Relaxed crystal structures

Al12Ge (R-3), relaxed in r2SCAN:
{"group": "R-3", "cell": {"a": 10.234, "c": 6.909}, "sites": [["Ge", "3a", 0, 0, 0], ["Al", "18f", 0.232, 0.9218, -0.001], ["Al", "18f", 0.4621, 0.8469, 0.0012]]}

GaAl12 (R-3), relaxed in r2SCAN:
{"group": "R-3", "cell": {"a": 10.2, "c": 6.919}, "sites": [["Ga", "3a", 0, 0, 0], ["Al", "18f", 0.2313, 0.9223, -0.0006], ["Al", "18f", 0.4618, 0.8466, 0.0005]]}

AgAl12 (R-3), relaxed in r2SCAN:
{"group": "R-3", "cell": {"a": 10.178, "c": 6.988}, "sites": [["Ag", "3a", 0, 0, 0], ["Al", "18f", 0.232, 0.9243, 0.0008], ["Al", "18f", 0.4632, 0.8468, 0.0023]]}

WAl12 (P3), relaxed in r2SCAN:
{"group": "P3", "cell": {"a": 10.067, "c": 6.958}, "sites": [["W", "3d", 0.2357, 0.9205, 0], ["Al", "1a", 0, 0, 0.0017], ["Al", "3d", 0.7765, 0.0745, 0.003], ["Al", "3d", 0.4643, 0.8464, -0.0013], ["Al", "3d", 0.5357, 0.1495, 0.0016], ["Al", "1c", "2/3", "1/3", 0.3329], ["Al", "3d", 0.8992, 0.257, 0.329], ["Al", "3d", 0.4336, 0.4055, 0.3395], ["Al", "3d", 0.1225, 0.1808, 0.3303], ["Al", "3d", 0.2017, 0.4848, 0.3272], ["Al", "1b", "1/3", "2/3", 0.649], ["Al", "3d", 0.5648, 0.5926, 0.6694], ["Al", "3d", 0.1016, 0.7453, 0.6735], ["Al", "3d", 0.7954, 0.5117, 0.6697], ["Al", "3d", 0.8665, 0.8208, 0.6741]]}

MgAl12 (R-3), relaxed in r2SCAN:
{"group": "R-3", "cell": {"a": 10.256, "c": 6.988}, "sites": [["Mg", "3a", 0, 0, 0], ["Al", "18f", 0.2324, 0.9217, -0.001], ["Al", "18f", 0.4622, 0.8474, 0.0025]]}

ZnAl12 (R-3), relaxed in r2SCAN:
{"group": "R-3", "cell": {"a": 10.155, "c": 6.912}, "sites": [["Zn", "3a", 0, 0, 0], ["Al", "18f", 0.2304, 0.9234, 0.0004], ["Al", "18f", 0.4613, 0.8459, -0.0004]]}

ZnAl12 (P63/m), relaxed in r2SCAN:
{"group": "P6_3/m", "cell": {"a": 10.143, "c": 9.279}, "sites": [["Zn", "2b", 0, 0, 0], ["Zn", "2d", "2/3", "1/3", 0.25], ["Al", "12i", 0.23, 0.9229, 0], ["Al", "12i", 0.4615, 0.8459, -0.0006], ["Al", "6h", 0.8978, 0.2569, 0.25], ["Al", "6h", 0.4365, 0.4101, 0.25], ["Al", "6h", 0.1282, 0.1788, 0.25], ["Al", "6h", 0.2052, 0.4871, 0.25]]}

GaAl12 (R-3m), relaxed in r2SCAN:
{"group": "R-3m", "cell": {"a": 2.837, "c": 89.607}, "sites": [["Ga", "3a", 0, 0, 0], ["Al", "6c", 0, 0, 0.0771], ["Al", "6c", 0, 0, 0.1539], ["Al", "6c", 0, 0, 0.2307], ["Al", "6c", 0, 0, 0.3075], ["Al", "6c", 0, 0, 0.3848], ["Al", "6c", 0, 0, 0.4616]]}

GaAl12 (P-1), relaxed in r2SCAN:
{"group": "P-1", "cell": {"a": 7.463, "b": 8.521, "c": 8.942, "alpha": 84.26, "beta": 53.29, "gamma": 67.73}, "sites": [["Ga", "2i", 0.9808, 0.1378, 0.0979], ["Al", "2i", 0.9432, 0.4052, 0.2889], ["Al", "2i", 0.9037, 0.6731, 0.4812], ["Al", "2i", 0.8642, 0.9423, 0.6725], ["Al", "2i", 0.8264, 0.2127, 0.8648], ["Al", "2i", 0.7871, 0.4835, 0.0577], ["Al", "2i", 0.7495, 0.7502, 0.2509], ["Al", "2i", 0.7115, 0.0186, 0.4425], ["Al", "2i", 0.6739, 0.2877, 0.6333], ["Al", "2i", 0.6336, 0.5576, 0.8265], ["Al", "2i", 0.5934, 0.8272, 0.02], ["Al", "2i", 0.5575, 0.0965, 0.212], ["Al", "2i", 0.5181, 0.3665, 0.4047]]}
